Relaxed structures: R-3m PdCoO2(01-12) on Pm-3m Sc3InN(111)

4 cells of PdCoO2(01-12) on 2 of Sc3InN(111), with [01-1-1] along [10-1]; the film is strained by +2.7% and −3.2% in the plane and +0.2% along its normal. The learned potential PET-MAD placed the film on the substrate, for up to three pairs of terminations. DFT then relaxed up to 6 Å on each side of the interface, with the rest of the substrate held and the rest of the film rigid, and the same atoms of each slab alone.

The interface (20 Co, 10 In, 10 N, 40 O, 20 Pd and 30 Sc atoms), relaxed in r2SCAN+rVV10:
130
Lattice="6.2975 0 0 0 10.9077 0 0 0 38.4" pbc="T T F"
N 3.146 5.452 7.514
N 6.294 10.905 7.514
Sc 1.546 0.886 8.307
Sc 4.755 0.889 8.317
Sc 3.148 3.667 8.309
Sc 1.607 6.343 8.317
Sc 4.695 6.34 8.307
Sc 6.296 9.121 8.309
In 0.001 3.631 8.52
In 3.15 9.085 8.52
N 3.149 1.811 9.718
N 0 7.265 9.718
Sc 3.15 -0.001 10.954
Sc 1.576 2.724 10.954
Sc 4.722 2.726 10.953
Sc 0.001 5.453 10.954
In 3.149 5.452 11.04
Sc 1.573 8.18 10.953
Sc 4.725 8.178 10.954
In 0.001 10.905 11.04
N 0 3.633 12.282
N 3.149 9.086 12.282
Sc 0 1.818 13.549
In 3.149 1.818 13.549
Sc 1.574 4.545 13.549
Sc 4.723 4.545 13.549
In 0 7.272 13.549
Sc 3.149 7.272 13.549
Sc 1.574 9.999 13.549
Sc 4.723 9.999 13.549
N 6.287 0.008 14.818
N 3.166 5.445 14.826
Sc 4.656 0.901 16.126
Sc 3.151 3.616 16.133
In 6.29 3.638 16.073
Sc 1.591 6.357 16.075
Sc 4.746 6.385 16.127
Sc 0.027 9.094 16.12
Sc 1.526 0.933 16.151
In 3.159 9.095 16.158
N 0.062 7.309 17.362
N 3.113 1.784 17.451
In 6.062 10.901 18.421
In 3.347 5.367 18.479
Sc 0.139 5.574 18.655
Sc 1.686 8.042 18.738
Sc 1.702 2.73 18.832
Sc 4.698 2.657 18.845
Sc 4.897 8.187 18.925
Sc 2.814 10.903 18.901
O 0.046 3.717 19.484
O 1.42 6.502 20.165
O 1.688 1.25 20.298
O 1.652 9.366 20.261
Pd 3.179 3.875 20.84
Co 0.34 7.915 20.836
Pd 3.471 6.602 20.89
Co 0.439 10.727 20.879
Pd 3.626 1.226 21.03
Pd 3.575 9.345 20.966
Co 0.445 2.654 21.114
Co 0.437 4.969 21.072
O 5.488 6.572 21.43
O 5.574 9.343 21.437
O 5.594 1.154 21.498
O 5.519 3.83 21.695
O 0.894 7.955 22.826
O 0.924 10.682 22.833
O 0.911 2.486 22.907
O 0.887 5.261 22.864
Co 5.985 6.612 23.326
Co 6.02 9.322 23.322
Co 6.021 1.123 23.36
Pd 2.856 2.514 23.384
Co 6.008 3.87 23.438
Pd 2.839 5.244 23.353
Pd 2.83 7.959 23.357
Pd 2.854 10.682 23.381
O 4.816 2.498 23.89
O 4.797 5.236 23.878
O 4.799 7.97 23.858
O 4.818 10.681 23.866
O 0.165 1.139 25.201
O 0.17 3.873 25.245
O 0.16 6.599 25.177
O 0.164 9.322 25.182
Pd 2.116 1.141 25.712
Co 5.266 2.507 25.713
Pd 2.116 3.868 25.712
Co 5.266 5.234 25.713
Pd 2.116 6.595 25.712
Co 5.266 7.961 25.713
Pd 2.116 9.322 25.712
Co 5.266 10.688 25.713
O 4.075 1.143 26.236
O 4.075 3.87 26.236
O 4.075 6.596 26.236
O 4.075 9.323 26.236
O 5.724 2.506 27.549
O 5.724 5.233 27.549
O 5.724 7.96 27.549
O 5.724 10.687 27.549
Pd 1.376 2.506 28.041
Pd 1.376 5.233 28.041
Pd 1.376 7.96 28.041
Pd 1.376 10.687 28.041
Co 4.534 1.142 28.077
Co 4.534 3.869 28.077
Co 4.534 6.596 28.077
Co 4.534 9.322 28.077
O 3.337 2.505 28.565
O 3.337 5.232 28.565
O 3.337 7.959 28.565
O 3.337 10.686 28.565
O 4.946 1.14 29.955
O 4.946 3.867 29.955
O 4.946 6.594 29.955
O 4.946 9.321 29.955
Pd 0.664 1.142 30.356
Co 3.666 2.504 30.371
Pd 0.664 3.869 30.356
Co 3.666 5.231 30.371
Pd 0.664 6.595 30.356
Co 3.666 7.957 30.371
Pd 0.664 9.322 30.356
Co 3.666 10.684 30.371
O 2.578 1.14 30.898
O 2.578 3.867 30.898
O 2.578 6.594 30.898
O 2.578 9.32 30.898

The strained slab of R-3m PdCoO2(01-12) alone (20 Co, 40 O and 20 Pd atoms), relaxed in r2SCAN+rVV10:
80
Lattice="6.2975 0 0 0 10.9077 0 0 0 24" pbc="T T F"
O 1.635 1.157 6.831
O 1.635 3.884 6.831
O 1.635 6.611 6.831
O 1.635 9.338 6.831
Co 0.541 2.521 7.349
Co 0.541 5.248 7.349
Co 0.541 7.975 7.349
Co 0.541 10.702 7.349
Pd 3.548 1.157 7.359
Pd 3.548 3.884 7.359
Pd 3.548 6.611 7.359
Pd 3.548 9.338 7.359
O 5.562 1.157 7.784
O 5.562 3.884 7.784
O 5.562 6.611 7.784
O 5.562 9.338 7.784
O 0.885 2.521 9.158
O 0.885 5.247 9.158
O 0.885 7.974 9.158
O 0.885 10.701 9.158
Co 5.982 1.157 9.638
Co 5.982 3.884 9.638
Co 5.982 6.611 9.638
Co 5.982 9.338 9.638
Pd 2.841 2.52 9.661
Pd 2.841 5.247 9.661
Pd 2.841 7.974 9.661
Pd 2.841 10.701 9.661
O 4.787 2.52 10.159
O 4.787 5.247 10.159
O 4.787 7.974 10.159
O 4.787 10.701 10.159
O 0.138 1.156 11.486
O 0.138 3.883 11.486
O 0.138 6.61 11.486
O 0.138 9.337 11.486
Pd 2.093 1.155 11.999
Co 5.242 2.52 12
Pd 2.093 3.882 11.999
Co 5.242 5.247 12
Pd 2.093 6.609 11.999
Co 5.242 7.974 12
Pd 2.093 9.335 11.999
Co 5.242 10.701 12
O 4.051 1.156 12.522
O 4.051 3.883 12.522
O 4.051 6.61 12.522
O 4.051 9.337 12.522
O 5.701 2.519 13.835
O 5.701 5.246 13.835
O 5.701 7.973 13.835
O 5.701 10.7 13.835
Pd 1.353 2.519 14.328
Pd 1.353 5.246 14.328
Pd 1.353 7.973 14.328
Pd 1.353 10.7 14.328
Co 4.51 1.155 14.364
Co 4.51 3.882 14.364
Co 4.51 6.609 14.364
Co 4.51 9.336 14.364
O 3.314 2.518 14.852
O 3.314 5.246 14.852
O 3.314 7.972 14.852
O 3.314 10.699 14.852
O 4.922 1.153 16.242
O 4.922 3.88 16.242
O 4.922 6.607 16.242
O 4.922 9.334 16.242
Pd 0.641 1.155 16.643
Pd 0.641 3.882 16.643
Pd 0.641 6.609 16.643
Pd 0.641 9.336 16.643
Co 3.642 2.517 16.658
Co 3.642 5.244 16.658
Co 3.642 7.971 16.658
Co 3.642 10.698 16.658
O 2.554 1.153 17.184
O 2.554 3.88 17.184
O 2.554 6.607 17.184
O 2.554 9.334 17.184

The interface (20 Co, 10 In, 10 N, 40 O, 20 Pd and 30 Sc atoms), relaxed in r2SCAN+rVV10:
130
Lattice="6.2975 0 0 0 10.9077 0 0 0 35.84" pbc="T T F"
In 3.156 1.816 6.577
In 0.007 7.27 6.577
Sc 0 1.76 6.663
Sc 1.625 4.57 6.656
Sc 4.682 4.571 6.664
Sc 3.149 7.214 6.663
Sc 1.533 10.025 6.664
Sc 4.774 10.024 6.656
N 3.147 5.448 7.927
N 6.296 10.902 7.927
Sc 1.571 0.909 9.206
Sc 4.723 0.906 9.207
In 0.002 3.634 9.176
Sc 3.15 3.634 9.207
Sc 1.575 6.36 9.207
Sc 4.72 6.363 9.206
Sc 0.001 9.087 9.207
In 3.15 9.088 9.176
N 3.149 1.816 10.481
N 0 7.269 10.481
In 0 0 11.756
Sc 3.149 0 11.756
Sc 1.574 2.727 11.756
Sc 4.723 2.727 11.756
Sc 0 5.454 11.756
In 3.149 5.454 11.756
Sc 1.574 8.181 11.756
Sc 4.723 8.181 11.756
N 0.003 3.647 13.034
N 3.164 9.073 13.052
In 3.13 1.834 14.232
Sc 1.559 4.556 14.323
Sc 4.729 4.579 14.309
Sc 3.157 7.248 14.328
In 6.294 7.264 14.27
Sc 1.547 9.964 14.283
Sc 6.279 1.841 14.364
Sc 4.749 10.032 14.361
N 0.041 0.046 15.58
N 3.153 5.402 15.566
N 3.506 1.759 16.439
In 3.323 9.033 16.684
In 6.287 3.649 16.835
Sc 1.751 0.83 16.871
Sc 3.083 3.618 17.02
Sc 1.633 6.346 16.96
Sc 4.728 6.293 16.986
Sc 0.212 9.159 16.998
Sc 5.033 0.865 17.427
N 6.287 7.295 17.521
O 1.682 8.928 18.692
O 1.756 0.721 18.836
O 1.934 3.431 18.784
O 1.839 6.14 18.909
Co 0.528 10.296 19.233
Co 0.611 2.125 19.261
Co 0.658 4.766 19.328
Co 0.579 7.515 19.328
Pd 3.673 8.897 19.329
Pd 3.773 6.126 19.392
Pd 3.648 0.709 19.523
Pd 3.831 3.421 19.5
O 5.689 0.763 19.813
O 5.673 8.898 19.825
O 5.788 3.448 19.907
O 5.749 6.118 19.879
O 1.099 2.065 21.222
O 1.111 4.805 21.235
O 1.076 7.547 21.186
O 1.076 10.251 21.235
Co 6.198 0.714 21.709
Co 6.223 3.434 21.734
Co 6.202 6.163 21.721
Pd 3.026 7.533 21.731
Co 6.178 8.901 21.704
Pd 3.024 2.078 21.795
Pd 3.043 4.812 21.778
Pd 3.004 10.234 21.792
O 5.003 2.083 22.249
O 4.99 7.523 22.237
O 4.986 10.258 22.244
O 5.013 4.8 22.251
O 0.354 0.711 23.554
O 0.359 3.437 23.578
O 0.358 6.169 23.564
O 0.353 8.891 23.552
Pd 2.308 0.71 24.08
Co 5.458 2.075 24.081
Pd 2.308 3.437 24.08
Co 5.458 4.802 24.081
Pd 2.308 6.164 24.08
Co 5.458 7.529 24.081
Pd 2.308 8.89 24.08
Co 5.458 10.256 24.081
O 4.267 0.711 24.604
O 4.267 3.438 24.604
O 4.267 6.165 24.604
O 4.267 8.892 24.604
O 5.916 2.074 25.917
O 5.916 4.801 25.917
O 5.916 7.528 25.917
O 5.916 10.255 25.917
Co 4.726 0.71 26.445
Pd 1.568 2.074 26.409
Co 4.726 3.437 26.445
Pd 1.568 4.801 26.409
Co 4.726 6.164 26.445
Pd 1.568 7.528 26.409
Co 4.726 8.891 26.445
Pd 1.568 10.255 26.409
O 3.529 2.074 26.933
O 3.529 4.801 26.933
O 3.529 7.527 26.933
O 3.529 10.254 26.933
O 5.138 0.708 28.323
O 5.138 3.435 28.323
O 5.138 6.162 28.323
O 5.138 8.889 28.323
Pd 0.856 0.71 28.724
Co 3.858 2.072 28.739
Pd 0.856 3.437 28.724
Co 3.858 4.799 28.739
Pd 0.856 6.164 28.724
Co 3.858 7.526 28.739
Pd 0.856 8.891 28.724
Co 3.858 10.253 28.739
O 2.77 0.708 29.266
O 2.77 3.435 29.266
O 2.77 6.162 29.266
O 2.77 8.889 29.266
